Relaxed structures from a DFT study of a free-standing (101) film of 6 cation layers cut from tetragonal (P42/nmc) ZrO2; indexed on a 3.6 × 3.6 × 5.2 Å cell, 1×2 cell, bare, doped with 2 Y for Zr and 1 O vacancy per 91 Å² cell

They can include metastable forms, forms that only their symmetry keeps from distorting, and reference structures, such as a clean host or a free molecule. Many lattices were held, and may come from another functional. Learned potentials proposed many of the starting structures, and made any amorphous part.

A film (95 O, 2 Y and 46 Zr atoms), relaxed in r2SCAN+rVV10:
143
Lattice="7.1895 0 0 7.1895 12.6494 0 0 0 30.9" pbc="T T F"
O 6.915 0.133 7.006
O 3.891 6.467 7.019
O 3.414 0.191 7.066
O 7.405 6.512 7.072
O 5.546 3.698 7.31
O 9.128 3.684 7.319
O 8.878 10.002 7.325
O 12.452 10.011 7.316
Zr 3.76 4.654 7.932
Zr 7.339 4.651 7.92
Zr 7.053 10.98 7.926
Zr 10.662 10.983 7.917
Zr 5.587 1.4 8.019
Zr 2.02 1.456 8.041
Zr 5.221 7.727 8.029
Zr 8.792 7.771 8.05
O 7.32 2.232 8.591
O 3.745 2.292 8.607
O 10.68 8.549 8.617
O 7.067 8.61 8.618
O 9.138 5.875 8.849
O 8.863 12.207 8.836
O 5.519 5.857 8.88
O 12.484 12.183 8.872
O 3.698 4.437 10.018
O 7.324 4.416 9.985
O 10.68 10.745 9.98
O 7.115 10.765 10.012
O 1.918 1.684 10.267
O 5.504 1.669 10.287
O 5.312 7.979 10.308
O 8.889 7.989 10.286
Zr 7.305 2.546 10.878
Zr 3.715 2.554 10.883
Zr 5.362 5.702 10.93
Zr 8.971 5.68 10.901
Zr 7.097 8.89 10.882
Zr 10.695 8.876 10.876
Zr 9.035 12.011 10.892
Zr 12.64 12.028 10.926
O 3.637 0.232 11.477
O 7.251 0.248 11.488
O 7.176 6.526 11.521
O 10.752 6.558 11.516
O 5.475 3.803 11.776
O 9.061 3.8 11.788
O 8.944 10.127 11.768
O 12.524 10.133 11.769
O 3.682 2.364 12.963
O 7.257 2.371 12.964
O 7.142 8.682 12.956
O 10.734 8.69 12.963
O 9.035 12.269 13.248
O 12.623 12.299 13.237
O 5.371 5.931 13.277
O 8.977 5.918 13.307
Zr 3.633 0.483 13.84
Zr 7.236 0.483 13.843
Zr 5.402 3.628 13.849
Zr 7.173 6.817 13.849
Zr 8.991 3.646 13.866
Zr 10.772 6.825 13.855
Zr 9.013 9.974 13.853
Zr 12.606 9.959 13.861
O 7.204 10.84 14.395
O 10.813 10.834 14.434
O 3.617 4.461 14.494
O 7.187 4.479 14.488
O 1.849 1.752 14.724
O 5.365 8.093 14.732
O 8.952 8.089 14.732
O 5.46 1.767 14.759
O 3.629 0.323 15.907
O 7.267 0.301 15.911
O 7.128 6.643 15.923
O 10.788 6.638 15.92
O 8.987 3.853 16.233
O 12.624 10.237 16.185
O 8.994 10.275 16.157
O 5.405 3.849 16.314
Zr 1.822 1.545 16.78
Zr 5.4 1.614 16.829
Zr 3.593 4.769 16.807
Zr 7.213 4.775 16.796
Zr 5.404 7.938 16.833
Zr 9.008 7.932 16.809
Zr 7.217 11.081 16.805
Zr 10.799 11.073 16.798
O 10.78 8.853 17.289
O 7.222 8.808 17.394
O 7.244 2.347 17.5
O 3.576 2.394 17.493
O 8.971 6.031 17.608
O 12.609 12.331 17.629
O 5.353 6.055 17.72
O 9.063 12.355 17.732
O 7.256 4.532 18.863
O 3.528 4.584 18.877
O 10.833 10.946 18.917
O 7.236 10.974 18.897
O 9.072 8.163 19.109
O 5.346 8.345 19.108
O 5.401 1.758 19.19
O 1.819 1.67 19.438
Zr 8.932 5.843 19.702
Zr 12.616 12.137 19.653
Zr 3.613 2.725 19.808
Zr 7.193 2.685 19.787
Zr 5.38 5.862 19.796
Zr 7.238 8.989 19.788
Zr 9.014 12.127 19.85
Zr 10.785 9.048 19.852
O 7.14 6.824 19.961
O 10.771 6.733 20.386
O 5.393 3.95 20.537
O 3.789 0.286 20.645
O 7.062 0.316 20.637
O 8.999 3.94 20.624
O 9.018 10.196 20.599
O 12.665 10.403 20.781
O 8.792 6.119 21.834
O 7.228 8.737 21.846
O 3.578 2.599 21.896
O 7.213 2.624 21.893
O 10.905 8.817 21.94
O 9.022 12.286 22.047
O 5.443 6.146 22.089
Zr 10.546 6.817 22.575
Zr 3.521 0.647 22.725
Zr 7.326 0.652 22.732
Zr 8.93 3.792 22.677
Y 5.4 3.877 22.724
Zr 12.68 9.942 22.822
Y 9.06 10.066 22.781
Zr 7.189 6.997 23.06
O 5.423 1.174 23.33
O 7.004 11.228 23.3
O 11.1 11.222 23.295
O 3.396 4.856 23.376
O 1.798 1.71 23.572
O 7.344 4.824 23.559
O 9.059 7.841 23.686
O 5.778 8.222 23.894

A film (95 O, 2 Y and 46 Zr atoms), relaxed in r2SCAN+rVV10:
143
Lattice="7.1895 0 0 7.1895 12.6494 0 0 0 30.8" pbc="T T F"
O 3.308 0.158 6.982
O 6.967 0.195 7.02
O 3.772 6.532 7.041
O 7.468 6.471 6.978
O 5.504 3.701 7.282
O 9.115 3.705 7.279
O 8.833 10.03 7.281
O 12.441 10.013 7.295
Zr 3.72 4.666 7.886
Zr 7.325 4.664 7.894
Zr 7.04 10.996 7.882
Zr 10.618 10.996 7.892
Zr 1.971 1.426 7.987
Zr 5.583 1.459 8.003
Zr 8.793 7.731 7.991
Zr 5.166 7.793 8.017
O 3.702 2.254 8.56
O 7.309 2.298 8.568
O 7.06 8.558 8.576
O 10.632 8.626 8.588
O 5.515 5.891 8.807
O 9.084 5.867 8.849
O 8.857 12.201 8.832
O 12.435 12.218 8.806
O 3.703 4.432 9.949
O 7.058 10.756 9.947
O 7.262 4.449 9.98
O 10.681 10.781 9.976
O 1.882 1.686 10.248
O 5.484 1.693 10.235
O 5.267 8.003 10.248
O 8.879 7.991 10.274
Zr 3.685 2.561 10.843
Zr 7.28 2.567 10.844
Zr 7.074 8.887 10.839
Zr 10.663 8.905 10.848
Zr 5.346 5.694 10.859
Zr 8.927 5.716 10.899
Zr 9.016 12.043 10.885
Zr 12.601 12.024 10.862
O 7.207 0.246 11.441
O 3.624 0.262 11.454
O 10.744 6.541 11.484
O 7.126 6.57 11.479
O 5.436 3.814 11.749
O 9.042 3.818 11.74
O 12.508 10.137 11.734
O 8.904 10.15 11.731
O 3.635 2.384 12.928
O 7.245 2.378 12.924
O 7.123 8.705 12.926
O 10.698 8.695 12.922
O 8.936 5.951 13.242
O 8.998 12.304 13.208
O 12.602 12.287 13.208
O 5.353 5.928 13.269
Zr 3.613 0.497 13.806
Zr 7.2 0.5 13.804
Zr 8.965 3.642 13.814
Zr 5.364 3.66 13.828
Zr 7.141 6.838 13.819
Zr 10.744 6.827 13.814
Zr 8.983 9.981 13.82
Zr 12.579 9.983 13.818
O 3.559 4.494 14.45
O 7.185 10.845 14.403
O 10.775 10.853 14.361
O 7.183 4.475 14.457
O 1.832 1.784 14.723
O 5.415 1.765 14.687
O 5.332 8.108 14.689
O 8.933 8.104 14.701
O 3.632 0.317 15.872
O 7.2 0.337 15.868
O 7.123 6.65 15.884
O 10.743 6.657 15.89
O 9.001 10.267 16.146
O 12.56 10.271 16.134
O 5.361 3.868 16.188
O 8.97 3.858 16.28
Zr 5.387 1.56 16.743
Zr 1.778 1.647 16.801
Zr 3.591 4.78 16.77
Zr 7.151 4.772 16.778
Zr 5.383 7.921 16.783
Zr 8.971 7.974 16.771
Zr 7.17 11.096 16.757
Zr 10.791 11.104 16.77
O 7.175 8.866 17.265
O 10.769 8.821 17.363
O 3.63 2.361 17.47
O 7.132 2.406 17.46
O 5.354 6.015 17.612
O 8.923 6.082 17.625
O 8.98 12.365 17.609
O 12.621 12.364 17.676
O 3.572 4.535 18.835
O 7.146 4.586 18.847
O 7.196 10.972 18.883
O 10.799 10.995 18.863
O 5.448 8.208 19.017
O 8.908 8.286 19.121
O 1.779 1.825 19.172
O 5.387 1.66 19.41
Zr 8.987 12.178 19.625
Zr 5.317 5.781 19.703
Zr 8.954 5.952 19.679
Zr 10.821 8.994 19.738
Zr 3.589 2.688 19.808
Zr 7.169 2.722 19.826
Zr 7.143 9.066 19.781
Zr 12.572 12.127 19.806
O 10.761 6.83 19.911
O 7.104 6.736 20.35
O 8.955 4.053 20.542
O 12.565 10.179 20.545
O 7.35 0.35 20.595
O 3.437 0.369 20.59
O 5.373 3.885 20.554
O 9.027 10.441 20.738
O 10.765 8.735 21.795
O 7.307 2.65 21.949
O 3.43 2.672 21.946
O 5.174 6.066 21.88
O 9.037 6.203 21.937
O 7.273 8.829 21.87
O 12.586 12.265 21.955
Zr 6.92 6.875 22.536
Zr 8.979 4.175 22.557
Zr 3.688 0.621 22.705
Zr 7.095 0.624 22.7
Y 12.611 10.087 22.733
Y 5.324 3.775 22.768
Zr 9.031 9.959 22.769
Zr 10.742 7.047 23.046
O 1.799 0.903 23.336
O 7.43 11.177 23.26
O 10.595 11.178 23.259
O 7.232 4.965 23.369
O 5.371 1.569 23.565
O 3.412 4.932 23.573
O 5.413 7.873 23.651
O 9.256 8.204 23.822

A film (95 O, 2 Y and 46 Zr atoms), relaxed in r2SCAN+rVV10:
143
Lattice="7.1895 0 0 7.1895 12.6494 0 0 0 30.6" pbc="T T F"
O 3.37 0.194 7.003
O 6.942 0.181 6.99
O 3.863 6.505 6.978
O 7.402 6.54 7.013
O 5.53 3.722 7.269
O 9.115 3.721 7.268
O 8.859 10.029 7.284
O 12.449 10.039 7.276
Zr 3.741 4.683 7.876
Zr 7.331 4.686 7.874
Zr 7.044 11.007 7.887
Zr 10.648 11.007 7.881
Zr 5.583 1.447 7.983
Zr 1.994 1.46 7.989
Zr 5.205 7.765 7.984
Zr 8.781 7.8 7.999
O 3.723 2.301 8.55
O 7.312 2.281 8.551
O 7.057 8.627 8.58
O 10.666 8.59 8.571
O 5.508 5.893 8.826
O 9.117 5.905 8.802
O 8.865 12.223 8.809
O 12.464 12.217 8.819
O 7.302 4.456 9.941
O 3.687 4.464 9.957
O 7.098 10.787 9.966
O 10.68 10.772 9.953
O 1.901 1.707 10.226
O 5.491 1.704 10.232
O 8.883 8.017 10.244
O 5.297 8.009 10.262
Zr 3.698 2.586 10.825
Zr 7.293 2.582 10.827
Zr 7.087 8.91 10.846
Zr 10.684 8.9 10.842
Zr 5.352 5.733 10.876
Zr 8.954 5.719 10.851
Zr 9.022 12.037 10.865
Zr 12.622 12.048 10.875
O 3.628 0.262 11.436
O 7.229 0.273 11.438
O 7.163 6.564 11.474
O 10.74 6.579 11.471
O 5.455 3.838 11.725
O 9.042 3.836 11.732
O 8.931 10.148 11.733
O 12.523 10.159 11.732
O 3.657 2.4 12.904
O 7.237 2.403 12.91
O 7.127 8.703 12.924
O 10.741 8.709 12.928
O 5.363 5.963 13.238
O 9.016 12.308 13.199
O 12.609 12.321 13.199
O 8.963 5.945 13.259
Zr 3.62 0.525 13.78
Zr 7.218 0.522 13.787
Zr 5.386 3.671 13.796
Zr 8.977 3.689 13.811
Zr 7.167 6.833 13.825
Zr 10.756 6.838 13.827
Zr 8.997 9.986 13.821
Zr 12.592 9.983 13.819
O 3.603 4.497 14.445
O 7.171 4.507 14.442
O 7.194 10.86 14.366
O 10.795 10.863 14.382
O 1.831 1.796 14.669
O 5.425 1.813 14.708
O 5.364 8.103 14.705
O 8.95 8.115 14.694
O 7.228 0.349 15.849
O 3.608 0.362 15.851
O 7.188 6.65 15.904
O 10.734 6.65 15.894
O 8.993 10.296 16.12
O 12.593 10.278 16.131
O 8.978 3.895 16.192
O 5.389 3.883 16.285
Zr 1.801 1.604 16.717
Zr 7.209 11.119 16.739
Zr 10.783 11.127 16.715
Zr 5.391 1.673 16.781
Zr 3.571 4.781 16.811
Zr 7.203 4.777 16.808
Zr 8.982 7.905 16.792
Zr 5.399 7.975 16.779
O 7.191 8.848 17.306
O 10.784 8.857 17.292
O 3.552 2.425 17.454
O 7.235 2.406 17.453
O 5.361 6.094 17.65
O 9.003 12.406 17.645
O 12.596 12.383 17.58
O 8.981 6.024 17.669
O 7.221 11 18.839
O 10.776 11.014 18.837
O 3.581 4.583 18.882
O 7.18 4.561 18.871
O 9.009 8.244 19.006
O 5.372 8.323 19.098
O 5.387 1.826 19.164
O 1.805 1.689 19.41
Zr 12.588 12.217 19.597
Zr 5.407 5.92 19.712
Zr 10.747 9.083 19.666
Zr 8.974 12.171 19.739
Zr 3.6 2.721 19.847
Zr 7.186 2.702 19.846
Zr 8.967 5.812 19.794
Zr 7.22 9.029 19.755
O 7.203 6.835 20.063
O 10.762 6.792 20.304
O 7.059 0.371 20.547
O 8.981 10.215 20.544
O 3.74 0.369 20.563
O 8.976 3.903 20.6
O 5.393 4.01 20.557
O 12.619 10.515 20.725
O 10.838 8.926 21.711
O 7.179 8.892 21.802
O 5.423 6.138 21.92
O 8.986 12.246 21.919
O 3.745 2.62 21.984
O 7.044 2.592 21.955
O 8.965 6.092 21.99
Zr 5.38 4.16 22.604
Zr 10.732 7.025 22.579
Zr 8.989 10.077 22.606
Zr 3.473 0.595 22.673
Zr 7.32 0.597 22.677
Zr 12.571 9.989 22.736
Y 8.971 3.818 22.816
Y 7.207 7.034 23.02
O 10.831 11.072 23.239
O 5.397 0.635 23.256
O 7.161 11.05 23.27
O 3.705 4.973 23.453
O 1.798 1.527 23.572
O 7.031 4.781 23.581
O 5.251 8.196 23.622
O 9.161 8.247 23.559

A film (95 O, 2 Y and 46 Zr atoms), relaxed in r2SCAN+rVV10:
143
Lattice="7.1895 0 0 7.1895 12.6494 0 0 0 30.8" pbc="T T F"
O 3.323 0.15 6.979
O 6.984 0.196 7.025
O 3.853 6.497 6.996
O 7.448 6.503 6.999
O 5.539 3.689 7.288
O 9.135 3.707 7.273
O 8.854 10.019 7.285
O 12.463 10.027 7.275
Zr 3.748 4.667 7.879
Zr 7.353 4.671 7.887
Zr 7.053 10.993 7.887
Zr 10.648 10.986 7.886
Zr 1.994 1.416 7.985
Zr 5.612 1.462 8.01
Zr 5.206 7.763 7.99
Zr 8.798 7.771 7.996
O 3.722 2.248 8.564
O 7.339 2.289 8.578
O 7.069 8.591 8.574
O 10.67 8.603 8.558
O 5.535 5.885 8.815
O 9.127 5.881 8.819
O 8.875 12.199 8.833
O 12.451 12.211 8.81
O 3.728 4.434 9.95
O 7.303 4.449 9.965
O 7.082 10.764 9.954
O 10.687 10.766 9.968
O 5.51 1.687 10.242
O 5.293 8 10.246
O 8.901 8.013 10.241
O 1.908 1.668 10.261
Zr 3.703 2.567 10.837
Zr 7.311 2.573 10.844
Zr 7.092 8.885 10.845
Zr 10.695 8.891 10.842
Zr 5.372 5.707 10.868
Zr 8.958 5.71 10.871
Zr 9.034 12.033 10.883
Zr 12.626 12.019 10.861
O 7.169 6.583 11.444
O 3.649 0.241 11.466
O 7.224 0.232 11.469
O 10.758 6.558 11.466
O 5.476 3.813 11.738
O 9.078 3.827 11.728
O 8.913 10.135 11.736
O 12.519 10.141 11.736
O 3.656 2.382 12.925
O 7.312 2.376 12.914
O 7.098 8.699 12.926
O 10.729 8.702 12.919
O 8.956 5.947 13.232
O 5.388 5.967 13.213
O 9.026 12.278 13.218
O 12.621 12.251 13.244
Zr 3.635 0.499 13.793
Zr 7.221 0.501 13.802
Zr 5.393 3.669 13.807
Zr 8.997 3.658 13.825
Zr 7.178 6.831 13.822
Zr 10.768 6.818 13.801
Zr 9.005 9.977 13.807
Zr 12.597 9.981 13.831
O 3.62 4.54 14.382
O 7.187 4.487 14.438
O 7.218 10.811 14.432
O 10.776 10.823 14.432
O 5.481 1.788 14.649
O 1.861 1.755 14.699
O 5.328 8.086 14.71
O 8.927 8.114 14.684
O 3.717 0.334 15.85
O 7.197 0.303 15.879
O 7.171 6.65 15.879
O 10.684 6.664 15.875
O 9.049 3.933 16.142
O 5.351 3.874 16.205
O 9.01 10.189 16.242
O 12.582 10.239 16.163
Zr 1.824 1.603 16.745
Zr 5.471 1.608 16.726
Zr 7.199 4.726 16.778
Zr 3.606 4.818 16.785
Zr 5.389 7.919 16.762
Zr 8.954 7.947 16.769
Zr 7.202 11.066 16.784
Zr 10.794 11.126 16.777
O 7.261 2.519 17.19
O 7.139 8.798 17.379
O 10.799 8.752 17.442
O 3.622 2.389 17.459
O 8.915 6.029 17.626
O 5.327 6.053 17.602
O 12.615 12.343 17.627
O 9.078 12.399 17.586
O 3.441 4.589 18.909
O 7.179 4.575 18.879
O 10.883 10.931 18.917
O 7.225 10.953 18.885
O 5.581 1.822 19.02
O 8.931 8.132 19.081
O 1.778 1.933 19.329
O 5.387 8.189 19.353
Zr 3.749 2.633 19.624
Zr 8.912 5.855 19.657
Zr 10.694 9.022 19.727
Zr 12.673 12.238 19.654
Y 5.364 5.875 19.817
Y 9.077 12.209 19.809
Zr 7.182 9.082 19.894
Zr 7.203 2.766 20.039
O 3.875 0.558 20.535
O 5.307 3.767 20.619
O 7.122 0.461 20.676
O 10.509 6.687 20.674
O 7.369 6.787 20.685
O 9.016 10.095 20.695
O 12.744 10.566 20.793
O 8.607 4.222 20.927
O 3.359 2.716 21.768
O 11.053 8.923 21.781
O 7.057 8.965 21.96
O 6.985 2.583 22.151
O 5.395 5.905 22.153
O 9.177 12.264 22.152
Zr 7.398 0.445 22.748
Zr 3.613 0.888 22.741
Zr 4.997 3.806 22.657
Zr 10.924 7.074 22.734
Zr 9.066 10.019 22.743
Zr 7.051 7.019 22.789
Zr 12.59 10.214 22.792
O 12.558 12.443 22.793
Zr 8.791 3.705 22.877
O 3.285 4.946 23.253
O 9.037 7.848 23.276
O 7.538 5.117 23.507
O 7.366 11.02 23.476
O 1.723 1.7 23.625
O 5.393 7.974 23.667
O 10.746 10.604 23.652
O 4.723 2.246 23.821

A film (95 O, 2 Y and 46 Zr atoms), relaxed in r2SCAN+rVV10:
143
Lattice="7.1895 0 0 7.1895 12.6494 0 0 0 30.8" pbc="T T F"
O 3.302 0.15 7.004
O 3.81 6.509 7.041
O 7.446 6.489 7.018
O 6.969 0.197 7.054
O 5.515 3.69 7.315
O 9.118 3.705 7.302
O 8.834 10.022 7.309
O 12.444 10.023 7.306
Zr 3.727 4.664 7.909
Zr 7.334 4.668 7.919
Zr 7.036 10.992 7.911
Zr 10.625 10.989 7.915
Zr 1.974 1.416 8.011
Zr 5.592 1.464 8.036
Zr 5.181 7.773 8.025
Zr 8.786 7.756 8.021
O 3.702 2.246 8.593
O 7.319 2.294 8.602
O 7.054 8.579 8.598
O 10.647 8.613 8.593
O 5.519 5.888 8.839
O 12.432 12.214 8.834
O 9.099 5.874 8.857
O 8.859 12.199 8.861
O 3.711 4.432 9.977
O 7.275 4.448 10.002
O 7.063 10.761 9.977
O 10.673 10.771 9.998
O 1.886 1.67 10.288
O 5.491 1.689 10.267
O 5.273 8.002 10.273
O 8.883 8.008 10.275
Zr 3.684 2.563 10.869
Zr 7.291 2.569 10.874
Zr 5.355 5.703 10.892
Zr 8.938 5.709 10.907
Zr 7.074 8.885 10.869
Zr 10.673 8.896 10.87
Zr 9.014 12.038 10.912
Zr 12.602 12.021 10.886
O 3.629 0.248 11.492
O 7.202 0.232 11.492
O 7.148 6.581 11.479
O 10.741 6.554 11.496
O 5.449 3.81 11.769
O 9.06 3.824 11.759
O 8.898 10.138 11.761
O 12.504 10.144 11.763
O 7.286 2.374 12.945
O 7.088 8.704 12.95
O 10.717 8.704 12.947
O 3.632 2.38 12.959
O 5.369 5.96 13.247
O 9.002 12.285 13.243
O 8.94 5.945 13.262
O 12.598 12.257 13.272
Zr 3.612 0.496 13.832
Zr 7.199 0.5 13.838
Zr 5.377 3.666 13.836
Zr 7.158 6.836 13.843
Zr 10.749 6.82 13.824
Zr 8.976 9.981 13.833
Zr 8.986 3.651 13.857
Zr 12.567 9.988 13.856
O 3.605 4.531 14.426
O 7.173 4.482 14.468
O 7.192 10.818 14.457
O 10.75 10.832 14.45
O 1.837 1.755 14.738
O 5.458 1.788 14.69
O 5.321 8.089 14.731
O 8.911 8.118 14.705
O 3.689 0.334 15.89
O 7.174 0.307 15.914
O 7.166 6.649 15.904
O 10.672 6.667 15.894
O 5.351 3.873 16.243
O 9.029 3.927 16.178
O 12.548 10.249 16.186
O 8.983 10.195 16.263
Zr 1.824 1.602 16.789
Zr 5.459 1.611 16.766
Zr 7.189 4.735 16.788
Zr 3.595 4.819 16.816
Zr 5.347 7.928 16.781
Zr 8.92 7.951 16.79
Zr 7.172 11.065 16.814
Zr 10.764 11.122 16.823
O 7.256 2.505 17.283
O 7.102 8.803 17.383
O 3.616 2.404 17.489
O 10.765 8.758 17.467
O 8.924 6.031 17.648
O 5.301 6.064 17.618
O 9.056 12.396 17.628
O 12.591 12.347 17.664
O 7.161 4.6 18.885
O 7.196 10.942 18.91
O 3.449 4.599 18.958
O 10.859 10.921 18.959
O 5.564 1.822 19.071
O 8.879 8.148 19.092
O 1.794 1.926 19.354
O 5.347 8.197 19.381
Zr 3.752 2.65 19.694
Zr 8.883 5.875 19.68
Zr 12.665 12.233 19.691
Y 5.317 5.881 19.831
Zr 10.645 9.005 19.776
Zr 7.136 9.086 19.929
Y 9.079 12.198 19.851
Zr 7.218 2.777 19.983
O 3.875 0.56 20.574
O 7.13 0.412 20.705
O 5.368 3.783 20.68
O 10.458 6.746 20.679
O 7.333 6.795 20.711
O 8.963 10.086 20.741
O 12.717 10.573 20.838
O 8.579 4.249 20.933
O 3.313 2.736 21.76
O 10.997 8.95 21.834
O 6.979 8.949 21.999
O 7.033 2.531 22.128
O 5.31 5.96 22.129
O 9.209 12.256 22.209
Zr 3.628 0.968 22.748
Zr 5.413 3.865 22.732
Zr 7.412 0.427 22.767
Zr 6.975 7.038 22.802
Zr 10.853 7.061 22.777
Zr 9.065 10.019 22.793
Zr 12.553 10.23 22.839
O 12.549 12.456 22.849
Zr 8.887 3.702 22.867
O 3.162 5.051 23.31
O 8.95 7.826 23.309
O 7.235 4.899 23.424
O 7.354 11.015 23.502
O 1.76 1.723 23.648
O 5.351 7.945 23.718
O 10.728 10.558 23.742
O 4.786 2.342 23.796

A film (95 O, 2 Y and 46 Zr atoms), relaxed in r2SCAN+rVV10:
143
Lattice="7.1895 0 0 7.1895 12.6494 0 0 0 30.8" pbc="T T F"
O 3.348 0.17 7.035
O 6.923 0.164 7.026
O 3.871 6.469 7.006
O 7.396 6.516 7.053
O 5.528 3.689 7.314
O 9.109 3.695 7.307
O 8.845 10.007 7.319
O 12.435 10.023 7.305
Zr 3.737 4.657 7.915
Zr 7.329 4.663 7.914
Zr 7.028 10.987 7.921
Zr 10.635 10.983 7.911
Zr 1.989 1.436 8.025
Zr 5.58 1.433 8.026
Zr 5.198 7.736 8.013
Zr 8.769 7.782 8.038
O 3.713 2.276 8.592
O 7.311 2.253 8.602
O 7.042 8.609 8.607
O 10.659 8.565 8.595
O 9.12 5.882 8.837
O 8.842 12.204 8.844
O 5.507 5.869 8.862
O 12.445 12.196 8.855
O 3.694 4.438 9.997
O 7.302 4.432 9.98
O 7.081 10.766 10
O 10.65 10.751 9.98
O 1.899 1.67 10.276
O 5.481 1.679 10.274
O 5.285 7.987 10.29
O 8.872 8.006 10.27
Zr 3.687 2.564 10.87
Zr 7.289 2.556 10.871
Zr 5.347 5.707 10.913
Zr 8.947 5.691 10.888
Zr 7.072 8.888 10.876
Zr 10.679 8.882 10.87
Zr 9.007 12.022 10.897
Zr 12.612 12.027 10.906
O 3.621 0.224 11.496
O 7.211 0.249 11.481
O 7.159 6.552 11.494
O 10.733 6.564 11.494
O 5.468 3.807 11.763
O 9.054 3.813 11.764
O 8.905 10.128 11.77
O 12.488 10.142 11.761
O 3.653 2.372 12.948
O 7.069 8.691 12.947
O 7.282 2.372 12.951
O 10.724 8.698 12.959
O 5.358 5.952 13.245
O 8.993 12.279 13.247
O 8.952 5.925 13.273
O 12.61 12.263 13.263
Zr 3.61 0.489 13.825
Zr 7.2 0.503 13.845
Zr 5.381 3.65 13.834
Zr 7.163 6.817 13.84
Zr 10.75 6.813 13.832
Zr 8.984 9.983 13.838
Zr 8.979 3.656 13.857
Zr 12.566 9.969 13.858
O 10.755 10.848 14.427
O 3.609 4.499 14.453
O 7.167 4.486 14.459
O 7.188 10.802 14.467
O 1.858 1.757 14.732
O 5.459 1.787 14.707
O 5.328 8.072 14.738
O 8.896 8.106 14.69
O 3.697 0.334 15.894
O 7.203 0.316 15.906
O 7.182 6.624 15.915
O 10.666 6.651 15.889
O 9 3.915 16.188
O 9.01 10.19 16.242
O 12.522 10.245 16.177
O 5.376 3.862 16.265
Zr 1.82 1.594 16.782
Zr 5.436 1.619 16.791
Zr 7.188 4.732 16.813
Zr 3.595 4.79 16.823
Zr 5.347 7.919 16.79
Zr 8.902 7.928 16.766
Zr 7.171 11.051 16.789
Zr 10.765 11.135 16.816
O 7.105 8.823 17.281
O 7.256 2.47 17.386
O 3.593 2.425 17.468
O 10.744 8.721 17.488
O 5.298 6.063 17.628
O 12.63 12.347 17.649
O 9.067 12.38 17.619
O 8.956 6.013 17.664
O 7.16 4.609 18.91
O 7.203 10.917 18.886
O 3.499 4.588 18.959
O 10.914 10.915 18.958
O 5.479 1.815 19.092
O 8.796 8.141 19.07
O 1.822 1.863 19.381
O 5.378 8.244 19.351
Zr 8.883 5.9 19.691
Zr 10.608 8.966 19.693
Zr 12.668 12.192 19.68
Zr 3.711 2.671 19.776
Y 5.281 5.864 19.85
Y 9.043 12.197 19.832
Zr 7.221 2.753 19.928
Zr 7.142 9.094 19.986
O 10.484 6.876 20.571
O 3.901 0.411 20.68
O 7.026 0.465 20.712
O 5.395 3.752 20.742
O 7.229 6.731 20.703
O 8.996 10.098 20.684
O 8.829 4.239 20.836
O 12.975 10.568 20.935
O 3.359 2.616 21.833
O 11.055 9.049 21.757
O 7.38 2.616 22.001
O 7.327 8.848 22.13
O 9.047 12.277 22.128
O 5.151 5.924 22.206
Zr 10.733 7.284 22.747
Zr 8.95 10.185 22.735
Zr 3.506 0.727 22.776
Zr 7.385 0.707 22.803
Zr 5.295 3.686 22.794
Zr 8.994 3.898 22.837
O 9 6.123 22.845
Zr 6.948 6.745 22.766
Zr 12.663 10.017 22.868
O 5.407 1.493 23.309
O 11.19 11.362 23.307
O 7.124 11.216 23.427
O 7.005 4.683 23.502
O 5.411 8.039 23.649
O 1.819 1.611 23.72
O 3.632 4.226 23.74
O 9.577 8.659 23.794
